Relaxed structures from a DFT study of H2 adsorbed on bare NiSi(010), in the setting Pnma, whose b is the shortest axis

They can include metastable forms and reference structures, such as a clean host or a free molecule. Learned potentials proposed many of the starting structures, and made any amorphous part.

A slab (H2Ni40Si40), relaxed in r2SCAN+rVV10 with the first 32 atoms held:
82
Lattice="10.1792 0 0 0 11.0949 0 0 0 24" pbc="T T F"
Si 4.181 0.468 5
Si 9.271 0.468 5
Si 1.636 2.305 5
Si 6.726 2.305 5
Ni 5.048 3.819 5
Ni 10.138 3.819 5
Ni 2.503 4.502 5
Ni 7.593 4.502 5
Si 4.181 6.016 5
Si 9.271 6.016 5
Si 1.636 7.853 5
Si 6.726 7.853 5
Ni 5.048 9.367 5
Ni 10.138 9.367 5
Ni 2.503 10.049 5
Ni 7.593 10.049 5
Ni 2.586 1.046 6.674
Ni 7.676 1.046 6.674
Ni 0.041 1.728 6.674
Ni 5.131 1.728 6.674
Si 3.453 3.242 6.674
Si 8.543 3.242 6.674
Si 0.908 5.079 6.674
Si 5.998 5.079 6.674
Ni 2.586 6.593 6.674
Ni 7.676 6.593 6.674
Ni 0.041 7.276 6.674
Ni 5.131 7.276 6.674
Si 3.453 8.79 6.674
Si 8.543 8.79 6.674
Si 0.908 10.627 6.674
Si 5.998 10.627 6.674
Si 4.18 5.851 8.2
Si 9.262 5.856 8.205
Si 1.635 8.013 8.2
Si 6.732 8.013 8.197
Ni 5.017 9.458 8.337
Si 4.167 0.561 8.413
Si 9.258 0.562 8.417
Si 1.631 2.208 8.421
Si 6.704 2.205 8.416
Ni 5.028 3.729 8.366
Ni 10.124 3.727 8.364
Ni 2.479 4.403 8.374
Ni 7.55 4.399 8.382
Ni 10.107 9.46 8.358
Ni 2.482 10.141 8.369
Ni 7.575 10.14 8.377
Ni 2.586 6.619 9.643
Ni 7.655 6.603 9.648
Ni 0.04 7.256 9.648
Ni 5.129 7.264 9.618
Si 0.882 5.16 9.917
Si 3.438 8.727 9.919
Si 8.517 8.704 9.921
Si 5.918 5.146 9.978
Ni 2.555 1.103 10.24
Ni 7.625 1.09 10.234
Ni 0.004 1.671 10.229
Ni 5.091 1.657 10.23
Si 8.608 3.316 10.159
Si 3.559 3.35 10.207
Si 6.015 10.531 10.162
Si 0.951 10.55 10.171
Si 6.677 2.783 11.548
Ni 2.47 4.941 11.515
Ni 7.568 4.918 11.506
Ni 5.014 8.908 11.546
Ni 10.101 8.935 11.527
Si 4.139 0.009 11.65
Si 9.226 0.018 11.621
Si 1.592 2.764 11.585
Ni 10.071 4.189 11.618
Si 9.361 6.411 11.607
Si 4.234 6.489 11.565
Si 1.72 7.463 11.604
Si 6.839 7.467 11.609
Ni 2.434 9.683 11.616
Ni 7.519 9.695 11.6
Ni 4.983 4.254 11.827
H 4.221 3.975 13.306
H 4.989 3.737 13.437

A slab (H2Ni40Si40), relaxed in rev-vdW-DF2 with the first 32 atoms held:
82
Lattice="10.2708 0 0 0 11.1947 0 0 0 24.216" pbc="T T F"
Si 4.219 0.472 5.045
Si 9.354 0.472 5.045
Si 1.651 2.326 5.045
Si 6.787 2.326 5.045
Ni 5.093 3.853 5.045
Ni 10.229 3.853 5.045
Ni 2.526 4.543 5.045
Ni 7.661 4.543 5.045
Si 4.219 6.07 5.045
Si 9.354 6.07 5.045
Si 1.651 7.924 5.045
Si 6.787 7.924 5.045
Ni 5.093 9.451 5.045
Ni 10.229 9.451 5.045
Ni 2.526 10.139 5.045
Ni 7.661 10.139 5.045
Ni 2.609 1.055 6.734
Ni 7.745 1.055 6.734
Ni 0.041 1.744 6.734
Ni 5.177 1.744 6.734
Si 3.484 3.271 6.734
Si 8.62 3.271 6.734
Si 0.916 5.125 6.734
Si 6.052 5.125 6.734
Ni 2.609 6.652 6.734
Ni 7.745 6.652 6.734
Ni 0.041 7.341 6.734
Ni 5.177 7.341 6.734
Si 3.484 8.869 6.734
Si 8.62 8.869 6.734
Si 0.916 10.723 6.734
Si 6.052 10.723 6.734
Si 4.216 5.936 8.29
Si 9.341 5.936 8.293
Si 1.639 8.064 8.292
Si 6.766 8.057 8.299
Ni 5.074 3.779 8.44
Ni 10.207 3.777 8.433
Ni 2.497 4.46 8.405
Ni 7.632 4.459 8.426
Ni 5.05 9.542 8.446
Ni 10.206 9.542 8.441
Ni 2.503 10.215 8.43
Ni 7.646 10.217 8.427
Si 4.18 0.564 8.481
Si 9.334 0.561 8.486
Si 1.622 2.239 8.481
Si 6.759 2.241 8.48
Ni 2.607 6.669 9.752
Ni 7.742 6.678 9.791
Ni 0.039 7.311 9.782
Ni 5.156 7.327 9.794
Si 0.915 5.175 10.006
Si 6.039 5.195 10.01
Si 8.605 8.803 10.006
Si 3.42 8.819 10.068
Si 8.658 3.334 10.233
Si 3.498 3.362 10.23
Si 6.11 10.659 10.218
Ni 2.571 1.12 10.298
Ni 7.709 1.105 10.288
Ni 0.013 1.693 10.301
Ni 5.128 1.709 10.287
Si 1.016 10.626 10.271
Ni 7.627 4.903 11.628
Ni 5.071 9.106 11.613
Ni 10.197 9.074 11.616
Si 4.188 0.062 11.674
Si 9.315 0.068 11.704
Si 6.747 2.717 11.734
Ni 5.03 4.154 11.684
Ni 10.168 4.168 11.695
Ni 2.49 4.954 11.654
Si 4.341 6.378 11.736
Si 9.437 6.385 11.723
Si 1.705 7.512 11.69
Si 6.874 7.606 11.73
Ni 7.602 9.826 11.698
Si 1.616 2.738 11.761
Ni 2.47 9.764 11.906
H 1.687 10.101 13.403
H 2.474 10.264 13.559

A slab (H2Ni40Si40), relaxed in vdW-DF2 with the first 32 atoms held:
82
Lattice="10.5823 0 0 0 11.5342 0 0 0 24.9504" pbc="T T F"
Si 4.347 0.486 5.198
Si 9.638 0.486 5.198
Si 1.701 2.396 5.198
Si 6.992 2.396 5.198
Ni 5.248 3.97 5.198
Ni 10.54 3.97 5.198
Ni 2.602 4.68 5.198
Ni 7.894 4.68 5.198
Si 4.347 6.254 5.198
Si 9.638 6.254 5.198
Si 1.701 8.164 5.198
Si 6.992 8.164 5.198
Ni 5.248 9.738 5.198
Ni 10.54 9.738 5.198
Ni 2.602 10.447 5.198
Ni 7.894 10.447 5.198
Ni 2.688 1.087 6.938
Ni 7.98 1.087 6.938
Ni 0.043 1.796 6.938
Ni 5.334 1.796 6.938
Si 3.59 3.37 6.938
Si 8.881 3.37 6.938
Si 0.944 5.28 6.938
Si 6.236 5.28 6.938
Ni 2.688 6.854 6.938
Ni 7.98 6.854 6.938
Ni 0.043 7.564 6.938
Ni 5.334 7.564 6.938
Si 3.59 9.138 6.938
Si 8.881 9.138 6.938
Si 0.944 11.048 6.938
Si 6.236 11.048 6.938
Si 4.309 0.466 8.646
Si 9.601 0.466 8.647
Si 1.664 2.418 8.647
Si 6.955 2.418 8.646
Si 4.31 6.232 8.645
Si 9.601 6.232 8.646
Si 1.664 8.185 8.646
Si 6.956 8.185 8.646
Ni 5.251 4 8.664
Ni 10.542 4 8.665
Ni 2.605 4.65 8.664
Ni 7.896 4.65 8.665
Ni 5.251 9.768 8.664
Ni 10.542 9.768 8.665
Ni 2.605 10.418 8.665
Ni 7.896 10.418 8.664
Ni 2.653 1.14 10.381
Ni 7.944 1.139 10.378
Ni 0.007 1.745 10.38
Ni 5.299 1.745 10.377
Si 3.612 3.33 10.398
Si 8.902 3.329 10.398
Si 0.966 5.323 10.397
Si 6.257 5.322 10.398
Ni 2.653 6.906 10.376
Ni 7.944 6.906 10.377
Ni 0.007 7.512 10.377
Ni 5.299 7.511 10.377
Si 3.612 9.094 10.396
Si 8.901 9.095 10.397
Si 0.966 11.091 10.398
Si 6.257 11.089 10.398
Ni 5.226 3.996 11.927
Ni 10.516 3.997 11.926
Ni 2.581 4.658 11.926
Ni 7.871 4.656 11.927
Ni 5.226 9.761 11.926
Ni 10.517 9.761 11.924
Ni 2.581 10.422 11.923
Ni 7.87 10.421 11.926
Si 4.331 0.367 12.065
Si 9.618 0.367 12.065
Si 1.684 2.52 12.063
Si 6.975 2.516 12.067
Si 4.331 6.137 12.067
Si 9.62 6.137 12.066
Si 1.685 8.281 12.066
Si 6.975 8.28 12.067
H 1.534 11.343 15.062
H 1.586 0.154 15.711

A slab (H2Ni40Si40), relaxed in RPBE with the first 32 atoms held:
82
Lattice="10.3644 0 0 0 11.2968 0 0 0 24.4368" pbc="T T F"
Si 4.257 0.476 5.091
Si 9.44 0.476 5.091
Si 1.666 2.347 5.091
Si 6.848 2.347 5.091
Ni 5.14 3.889 5.091
Ni 10.322 3.889 5.091
Ni 2.549 4.584 5.091
Ni 7.731 4.584 5.091
Si 4.257 6.125 5.091
Si 9.44 6.125 5.091
Si 1.666 7.996 5.091
Si 6.848 7.996 5.091
Ni 5.14 9.537 5.091
Ni 10.322 9.537 5.091
Ni 2.549 10.232 5.091
Ni 7.731 10.232 5.091
Ni 2.633 1.065 6.795
Ni 7.816 1.065 6.795
Ni 0.042 1.759 6.795
Ni 5.224 1.759 6.795
Si 3.516 3.301 6.795
Si 8.699 3.301 6.795
Si 0.924 5.171 6.795
Si 6.107 5.171 6.795
Ni 2.633 6.713 6.795
Ni 7.816 6.713 6.795
Ni 0.042 7.408 6.795
Ni 5.224 7.408 6.795
Si 3.516 8.95 6.795
Si 8.699 8.95 6.795
Si 0.924 10.82 6.795
Si 6.107 10.82 6.795
Si 4.26 5.939 8.326
Si 9.435 5.938 8.329
Si 1.661 8.188 8.33
Si 6.834 8.184 8.335
Ni 5.119 3.782 8.532
Ni 10.297 3.78 8.526
Ni 2.512 4.473 8.493
Ni 7.694 4.47 8.513
Ni 5.09 9.661 8.542
Ni 10.294 9.658 8.535
Ni 2.525 10.338 8.527
Ni 7.715 10.34 8.521
Si 4.234 0.592 8.565
Si 9.432 0.589 8.572
Si 1.649 2.241 8.563
Si 6.833 2.238 8.569
Ni 2.623 6.728 9.747
Ni 7.808 6.736 9.773
Ni 0.037 7.376 9.772
Ni 5.196 7.392 9.777
Si 0.903 5.241 10.08
Si 6.076 5.264 10.081
Si 3.429 8.871 10.145
Si 8.667 8.857 10.078
Ni 2.588 1.147 10.418
Ni 7.775 1.128 10.424
Ni 0.007 1.695 10.433
Ni 5.17 1.707 10.424
Si 3.549 3.407 10.358
Si 8.752 3.387 10.369
Si 1.061 10.69 10.418
Si 6.189 10.733 10.363
Ni 2.515 5.075 11.739
Ni 7.692 5.054 11.723
Ni 5.118 9.075 11.703
Ni 10.29 9.054 11.712
Si 4.186 11.246 11.699
Si 9.394 11.268 11.745
Si 1.613 2.843 11.817
Si 6.792 2.835 11.794
Ni 5.068 4.288 11.818
Ni 10.254 4.296 11.832
Si 4.375 6.548 11.796
Si 9.528 6.548 11.788
Si 1.727 7.489 11.75
Si 6.949 7.562 11.794
Ni 7.671 9.815 11.838
Ni 2.495 9.735 12.065
H 1.777 9.979 13.638
H 2.541 10.215 13.746
